Relaxed point defects in BaGeO3 (P212121)

Each is one defect in a periodic cell, named by the atoms that it adds and removes. Nearby atoms may have rearranged, and its site needn't be the most stable one. Unless it was free, the lattice is the bulk crystal's, which may come from another functional.

Ge in place of one O atom (Ba16Ge17O47, charge +3, atomic moments summing to 0.7 μB), loosely relaxed in r2SCAN:
80
Lattice="9.2501 -5.7348 0 -9.2501 -5.7348 0 0 0 -12.875" pbc="T T T"
O -1.292 -10.509 -12.405
O -1.488 -4.545 -12.31
O -5.959 -4.647 -12.232
O 3.305 -4.483 -12.247
Ge -3.294 -4.668 -12.036
Ge 6.166 -4.693 -11.986
O 1.188 -6.308 -11.876
Ge 1.51 -4.597 -11.912
Ge 1.521 -10.401 -11.772
O -3.467 -6.38 -11.792
O 5.79 -6.371 -11.771
O -8.067 -6.361 -11.64
Ba -1.063 -7.488 -11.093
Ba 3.529 -7.536 -11.059
Ba -5.644 -7.591 -11.009
Ba -1.121 -1.877 -11.044
O -3.568 -3.51 -10.771
O -3.311 -9.251 -10.735
O 1.197 -9.207 -10.563
O 1.168 -3.52 -10.602
O -5.759 -6.286 -8.705
O -1.138 -6.338 -8.694
O 3.383 -6.299 -8.693
O 8.082 -6.308 -8.737
Ba -3.472 -4.662 -8.382
Ba 1.025 -10.369 -8.287
Ba 5.592 -4.62 -8.33
Ba 1.054 -4.636 -8.216
O -1.217 -9.227 -7.578
O 3.477 -9.176 -7.648
Ge 3.09 -7.487 -7.465
O 3.335 -3.323 -7.503
Ge -1.446 -7.505 -7.448
Ge -6.1 -7.334 -7.367
O -1.129 -3.311 -7.439
Ge -1.465 -1.605 -7.377
O 1.293 -7.453 -7.114
O -3.252 -7.441 -7.142
O 5.98 -7.259 -7.11
O 1.397 -1.274 -6.931
O 3.582 -7.041 -5.768
O -0.946 -0.88 -5.75
O -0.968 -7.051 -5.735
O -5.503 -6.765 -5.744
Ge -3.696 -6.849 -5.499
Ge 0.833 -6.85 -5.45
Ge 5.362 -6.788 -5.483
O -3.266 -5.165 -5.392
O 1.096 -5.126 -5.341
O 5.526 -5.069 -5.333
Ge 0.801 -0.97 -5.276
Ba -5.432 -3.971 -4.973
Ba -1.577 -9.656 -4.841
O -8.052 -5.02 -4.752
Ba -1.187 -3.808 -4.61
Ba 3.294 -3.785 -4.621
O -3.5 -7.961 -4.179
O -3.476 -2.181 -4.22
O 1.083 -2.17 -4.074
Ge 1.255 -9.766 -3.14
O -0.375 -10.613 -2.489
O -6.374 -4.879 -2.414
O -1.09 -5.143 -2.318
O 3.459 -5.091 -2.301
Ba -3.265 -6.869 -1.794
Ba 5.725 -6.899 -1.764
Ba 1.263 -6.612 -1.763
Ba 1.24 -1.356 -1.519
O -1.237 -2.302 -1.247
O 3.615 -2.27 -1.192
O -1.075 -8.018 -1.146
O 3.436 -7.995 -1.103
Ge -0.656 -9.675 -0.959
Ge -5.662 -3.982 -1.006
Ge -0.886 -3.995 -1.03
Ge 3.869 -3.984 -1.024
O -3.865 -4.277 -0.891
O 5.671 -4.18 -0.792
O 0.914 -3.985 -0.651
O 1.086 -9.691 -0.512

Ge in place of one O atom (Ba16Ge17O47, charge +1, atomic moments summing to 0.7 μB), loosely relaxed in r2SCAN:
80
Lattice="9.2501 -5.7348 0 -9.2501 -5.7348 0 0 0 -12.875" pbc="T T T"
O -1.482 -4.58 -12.302
O -6.029 -4.702 -12.246
O 3.229 -4.518 -12.21
O -1.311 -10.244 -12.077
Ge -3.28 -4.706 -12.015
O 1.139 -6.349 -11.873
Ge 6.146 -4.665 -11.863
Ge 1.436 -4.634 -11.911
Ge 1.423 -10.43 -11.822
O -3.474 -6.414 -11.766
O 5.79 -6.367 -11.739
O -8.124 -6.389 -11.573
Ba -1.068 -7.593 -11.14
Ba 3.508 -7.548 -11.055
Ba -5.708 -7.593 -11.014
Ba -1.138 -1.876 -11.016
O -3.58 -3.539 -10.763
O -3.52 -9.253 -10.622
O 1.23 -9.208 -10.601
O 1.084 -3.554 -10.606
O -1.156 -6.329 -8.781
O -5.748 -6.271 -8.713
O 3.397 -6.286 -8.695
O 8.137 -6.263 -8.739
Ba -3.472 -4.662 -8.359
Ba 1.073 -10.321 -8.278
Ba 5.599 -4.574 -8.25
Ba 1.04 -4.68 -8.18
O -1.178 -9.175 -7.612
O 3.501 -9.12 -7.634
Ge -1.406 -7.448 -7.471
O -1.13 -3.272 -7.487
O 3.343 -3.311 -7.516
Ge 3.057 -7.437 -7.43
Ge -6.081 -7.32 -7.369
Ge -1.415 -1.558 -7.38
O -3.243 -7.425 -7.191
O 1.286 -7.39 -7.085
O 6.038 -7.183 -7.098
O 1.414 -1.281 -6.954
O 3.649 -6.965 -5.77
O -1.011 -6.916 -5.799
O -5.46 -6.759 -5.759
O -0.901 -0.841 -5.756
Ge -3.637 -6.811 -5.54
Ge 5.421 -6.731 -5.467
O -3.26 -5.107 -5.471
O 1.087 -5.043 -5.473
Ge 0.85 -6.819 -5.285
O 5.592 -5.015 -5.269
Ge 0.855 -0.904 -5.29
Ba -5.39 -3.913 -4.952
Ba -1.497 -9.556 -4.856
O -7.915 -4.95 -4.919
Ba -1.135 -3.829 -4.673
Ba 3.269 -3.812 -4.634
O -3.453 -7.898 -4.197
O -3.428 -2.132 -4.205
O 1.123 -2.12 -4.093
Ge 1.328 -9.807 -3.152
O -0.197 -10.765 -2.762
O -6.227 -4.988 -2.417
O -1.127 -5.142 -2.329
O 3.447 -5.111 -2.269
Ba -3.258 -6.936 -1.765
Ba 1.206 -6.736 -1.769
Ba 5.71 -6.866 -1.726
Ba 1.232 -1.328 -1.514
O -1.049 -8.185 -1.294
O -1.263 -2.308 -1.198
O 3.584 -2.294 -1.157
Ge -0.886 -9.941 -1.059
O 3.424 -8.061 -1.073
Ge -5.644 -4.053 -1.001
Ge -0.91 -4.006 -1.031
Ge 3.819 -4.01 -0.971
O -3.846 -4.306 -0.852
O 5.605 -4.162 -0.666
O 0.887 -4.02 -0.667
O 0.932 -9.928 -0.598

Ge in place of one O atom (Ba16Ge17O47, charge +5, atomic moments summing to 0.7 μB), loosely relaxed in r2SCAN:
80
Lattice="9.2501 -5.7348 0 -9.2501 -5.7348 0 0 0 -12.875" pbc="T T T"
O -6.093 -4.644 -12.419
O -1.213 -10.315 -12.295
O -1.446 -4.395 -12.275
O 3.461 -4.433 -12.323
Ge 1.369 -10.321 -12.065
Ge -3.247 -4.612 -12.089
O -8.163 -6.292 -11.904
O -3.429 -6.322 -11.918
Ge 6.22 -4.632 -11.886
Ge 1.671 -4.492 -11.936
O 1.263 -6.159 -11.683
O 5.864 -6.305 -11.641
Ba -5.583 -7.496 -11.067
Ba 3.536 -7.53 -11.061
Ba -1.066 -7.388 -11.113
Ba -1.091 -1.858 -11.037
O 1.127 -9.153 -10.821
O -3.624 -3.529 -10.785
O -3.326 -9.168 -10.676
O 1.342 -3.352 -10.668
O -5.761 -6.398 -8.67
O 3.319 -6.46 -8.582
O -1.134 -6.388 -8.604
O 8.037 -6.447 -8.604
Ba 0.958 -10.441 -8.531
Ba 1.101 -4.815 -8.491
Ba -3.546 -4.733 -8.457
Ba 5.588 -4.8 -8.397
O 3.357 -9.353 -7.66
O -1.276 -9.263 -7.616
O 3.254 -3.454 -7.482
Ge 3.042 -7.665 -7.372
Ge -1.492 -7.551 -7.374
Ge -6.131 -7.458 -7.353
O -0.921 -3.533 -7.413
Ge -1.415 -1.872 -7.335
O -3.218 -2.063 -7.072
O -3.269 -7.325 -7.013
O 1.382 -1.228 -6.924
O 1.283 -7.665 -6.841
O 3.624 -7.259 -5.706
O -5.589 -6.986 -5.671
O -0.99 -7.208 -5.611
O 5.619 -5.396 -5.599
O -0.958 -1.201 -5.641
Ge 5.429 -7.121 -5.513
Ge -3.808 -7.13 -5.307
Ge 0.761 -7.197 -5.198
Ge 0.804 -1.187 -5.241
Ba -1.587 -9.908 -4.992
Ba -5.558 -4.206 -4.984
Ba 3.427 -4.26 -4.792
Ba -1.302 -4.191 -4.68
O -3.434 -5.568 -4.625
O 1.143 -5.656 -4.545
O -8.134 -5.341 -4.398
O -3.596 -8.444 -4.193
O -3.464 -2.433 -4.172
O 1.068 -8.445 -3.833
Ge 1.063 -9.968 -2.891
O -0.691 -10.469 -2.53
O -6.45 -4.668 -2.467
O -1.065 -5.058 -2.268
O 3.682 -5.099 -2.326
Ba -3.26 -6.728 -1.993
Ba 5.816 -6.921 -1.817
Ba 1.301 -6.486 -1.785
Ba 1.364 -1.395 -1.519
O -5.516 -7.99 -1.247
O -1.095 -2.205 -1.241
O 3.449 -7.868 -1.058
O -1.138 -7.815 -1.092
Ge 4.075 -3.952 -1.093
Ge -1.006 -9.517 -0.994
Ge -0.814 -3.911 -1.006
Ge -5.605 -3.84 -1.048
O 0.904 -9.614 -0.905
O -3.834 -4.161 -0.933
O 5.9 -4.152 -0.776
O 1.002 -3.941 -0.668

Ge in place of one O atom (Ba16Ge17O47, charge -1, atomic moments summing to 0.6 μB), loosely relaxed in r2SCAN:
80
Lattice="9.2501 -5.7348 0 -9.2501 -5.7348 0 0 0 -12.875" pbc="T T T"
O -1.336 -10.342 -12.286
O -5.631 -4.682 -12.224
O 3.197 -4.462 -12.156
Ge 1.706 -10.411 -12.138
O -1.243 -4.515 -12.038
Ge 6.153 -4.631 -11.86
O -7.916 -6.371 -11.767
Ge 1.395 -4.587 -11.844
O 1.195 -6.313 -11.718
O 5.796 -6.325 -11.691
Ge -3.055 -4.643 -11.701
O -3.309 -6.349 -11.519
Ba 3.573 -7.596 -11.09
Ba -5.612 -7.541 -11.071
Ba -1.014 -1.729 -11.117
Ba -0.963 -7.679 -11.042
O 1.392 -9.348 -10.749
O -3.376 -9.248 -10.556
O -3.377 -3.451 -10.478
O 1.135 -3.47 -10.537
O -5.815 -6.385 -8.694
O 3.416 -6.365 -8.71
O 8.049 -6.391 -8.711
O -1.215 -6.314 -8.712
Ba 1.075 -10.464 -8.373
Ba -3.6 -4.697 -8.19
Ba 1.007 -4.671 -8.216
Ba 5.646 -4.704 -8.242
O -1.185 -9.172 -7.727
O 3.366 -9.196 -7.592
O 3.395 -3.486 -7.552
Ge -1.523 -7.484 -7.469
O -1.23 -3.477 -7.491
Ge -6.148 -7.511 -7.416
Ge 3.085 -7.488 -7.428
Ge -1.533 -1.768 -7.418
O -3.319 -7.446 -7.113
O 5.918 -7.402 -7.12
O 1.293 -7.341 -7.118
O 1.301 -1.67 -7.136
O -5.63 -6.969 -5.762
O -1.021 -6.957 -5.8
O 3.604 -6.958 -5.766
O -1.019 -1.179 -5.775
Ge -3.827 -6.837 -5.471
Ge 0.768 -6.807 -5.463
Ge 5.401 -6.83 -5.475
Ge 0.785 -1.087 -5.494
O -8.148 -5.117 -5.401
O -3.539 -5.122 -5.406
O 5.683 -5.114 -5.388
O 1.054 -5.099 -5.276
Ba -1.274 -9.653 -4.738
Ba 3.362 -3.91 -4.654
Ba -5.931 -3.914 -4.592
Ba -1.344 -3.902 -4.61
O -3.499 -7.949 -4.181
O 1.091 -7.901 -4.159
O -3.511 -2.185 -4.168
O 1.095 -2.227 -4.218
O -5.071 -5.023 -2.389
O 7.464 -4.773 -2.39
O -1.15 -5.106 -2.226
O 3.436 -5.06 -2.234
Ba 5.841 -6.703 -1.782
Ba 1.204 -6.625 -1.79
Ba -3.316 -6.925 -1.742
Ba 1.186 -1.443 -1.733
Ge 1.384 -9.861 -1.625
Ge -0.9 -9.677 -1.106
O -1.206 -2.276 -1.126
O 3.498 -2.261 -1.14
O 3.686 -8.035 -1.007
Ge -5.131 -4.004 -0.977
O -1.124 -7.923 -0.871
Ge -1.01 -3.999 -0.887
Ge 3.766 -3.968 -0.916
O 0.859 -4.019 -0.616
O 5.526 -4.008 -0.558
O -3.338 -4.055 -0.524

Ge in place of one Ba atom (Ba15Ge17O48, charge +2), loosely relaxed in r2SCAN:
80
Lattice="9.2501 -5.7348 0 -9.2501 -5.7348 0 0 0 -12.875" pbc="T T T"
O 3.26 -4.745 -12.262
O -1.39 -4.419 -12.286
O -1.456 -10.005 -11.94
Ge -3.161 -4.662 -11.9
Ge 1.475 -4.738 -11.892
O -6.07 -4.528 -11.913
O 1.056 -0.724 -11.873
Ge 6.026 -4.679 -11.842
O -3.382 -6.383 -11.711
O 5.945 -6.417 -11.747
Ge 1.417 -10.533 -11.601
O 1.098 -6.422 -11.65
Ba -5.725 -7.627 -11.132
Ba 3.653 -7.493 -11.078
Ba -1.149 -7.481 -10.898
Ba -1.068 -2.027 -10.916
O 1.223 -3.568 -10.634
O 5.5 -3.614 -10.576
O -3.477 -3.523 -10.633
O 1.015 -9.917 -9.919
O -5.451 -6.595 -8.768
O 3.441 -6.352 -8.758
O 8.198 -5.973 -8.68
Ge 0.033 -10.283 -8.483
O -1.254 -6.154 -8.51
O -1.139 -8.957 -8.407
Ba -3.648 -4.66 -8.265
O -1.211 -3.086 -8.3
Ba 1.041 -4.622 -8.211
Ba 5.455 -4.6 -8.229
Ge -1.479 -1.594 -7.508
Ge -6.026 -7.507 -7.427
Ge -1.449 -7.466 -7.412
Ge 3.153 -7.402 -7.395
O 3.339 -3.516 -7.374
O 3.629 -9.056 -7.269
O 1.428 -1.589 -7.212
O 1.371 -7.215 -7.113
O 6.043 -7.123 -7.137
O -3.174 -7.773 -6.996
O 0.648 -10.386 -6.835
Ge 0.799 -0.509 -5.959
O 3.72 -6.561 -5.865
O -0.828 -1.296 -5.868
O -5.522 -6.929 -5.783
O -0.873 -7.351 -5.736
Ge -3.73 -6.973 -5.442
Ge 0.875 -6.871 -5.41
Ge 5.461 -6.802 -5.416
O -3.325 -5.282 -5.412
O 0.953 -5.137 -5.165
O 5.948 -5.21 -4.917
Ba -5.863 -4.067 -4.629
Ba 3.511 -4.055 -4.64
O -7.997 -5.86 -4.358
Ba -1.384 -3.943 -4.413
O -3.6 -2.377 -4.293
O 1.326 -8.023 -4.188
Ba -1.208 -9.584 -4.061
O -3.527 -8.036 -4.086
O 3.498 -5.253 -2.314
O -1.144 -5.471 -2.231
O -6.061 -5.092 -2.059
O -1.11 -2.637 -1.859
Ba 1.275 -6.926 -1.754
Ba 5.881 -6.905 -1.807
O 8.277 -5.395 -1.791
Ba 1.213 -1.163 -1.834
Ba -3.411 -6.924 -1.712
O -1.132 -8.271 -1.535
O 3.461 -2.435 -1.183
Ge -0.815 -4.182 -1.112
Ge 3.789 -4.137 -1.015
O 3.51 -8.031 -0.912
Ge -5.602 -4.024 -0.78
Ge -0.801 -9.772 -0.727
O -3.795 -4.232 -0.653
O 0.952 -4.195 -0.679
O 5.583 -4.187 -0.66
O 0.87 -9.448 -0.042

Ge in place of one Ba atom (Ba15Ge17O48, charge +1, atomic moments summing to 0.8 μB), loosely relaxed in r2SCAN:
80
Lattice="9.2501 -5.7348 0 -9.2501 -5.7348 0 0 0 -12.875" pbc="T T T"
O -1.361 -4.326 -12.255
O 3.262 -4.743 -12.243
O -1.426 -10.021 -12.067
O -6.057 -4.537 -12.004
Ge 1.472 -4.732 -11.886
Ge 6.06 -4.674 -11.87
Ge -3.125 -4.635 -11.89
O 1.09 -0.7 -11.815
Ge 1.404 -10.468 -11.679
O -3.326 -6.36 -11.721
O 1.083 -6.421 -11.697
O 5.95 -6.407 -11.727
Ba -5.7 -7.591 -11.123
Ba 3.628 -7.53 -11.085
Ba -1.102 -7.577 -10.825
Ba -1.041 -1.96 -10.839
O 1.233 -3.573 -10.614
O 5.59 -3.587 -10.597
O -3.486 -3.516 -10.616
O 0.906 -9.595 -10.211
O -5.457 -6.565 -8.763
O 3.437 -6.358 -8.767
O 8.152 -5.945 -8.561
O -1.248 -6.157 -8.498
Ge 0.219 -10.303 -8.36
O -1.061 -8.989 -8.311
O -1.221 -3.096 -8.277
Ba -3.63 -4.641 -8.248
Ba 1.025 -4.599 -8.194
Ba 5.507 -4.602 -8.237
Ge -1.49 -1.602 -7.473
Ge -6.052 -7.483 -7.432
Ge -1.402 -7.483 -7.4
Ge 3.123 -7.411 -7.411
O 3.346 -3.494 -7.411
O 3.563 -9.077 -7.301
O 1.41 -1.555 -7.186
O 1.343 -7.197 -7.109
O 6.013 -7.182 -7.107
O -3.14 -7.777 -6.988
O 0.383 -10.423 -6.469
O 3.674 -6.583 -5.869
O -5.503 -6.927 -5.801
O -0.854 -1.473 -5.795
Ge 0.737 -0.599 -5.837
O -0.881 -7.261 -5.706
Ge -3.718 -6.963 -5.458
Ge 0.884 -6.85 -5.392
Ge 5.41 -6.837 -5.41
O -3.338 -5.266 -5.415
O 0.976 -5.117 -5.136
O 5.894 -5.235 -4.931
Ba -5.927 -4.139 -4.658
Ba 3.482 -4.017 -4.642
Ba -1.391 -3.945 -4.388
O -7.882 -6.173 -4.256
O -3.667 -2.402 -4.273
Ba -1.264 -9.57 -4.168
O 1.334 -8.021 -4.188
O -3.53 -8.022 -4.094
O 3.464 -5.216 -2.313
O -1.136 -5.454 -2.176
O -5.914 -5.13 -2.121
O 8.185 -5.406 -1.939
O -1.096 -2.612 -1.865
Ba 1.263 -6.924 -1.761
Ba 5.87 -6.91 -1.83
Ba -3.416 -6.898 -1.713
Ba 1.225 -1.129 -1.747
O -1.14 -8.271 -1.629
Ge -0.802 -4.14 -1.089
O 3.475 -2.413 -1.127
O 3.508 -8.037 -0.957
Ge 3.772 -4.124 -0.998
Ge -0.82 -9.796 -0.869
Ge -5.553 -4.028 -0.836
O 0.969 -4.153 -0.666
O 5.569 -4.203 -0.678
O -3.741 -4.182 -0.647
O 0.922 -9.642 -0.346
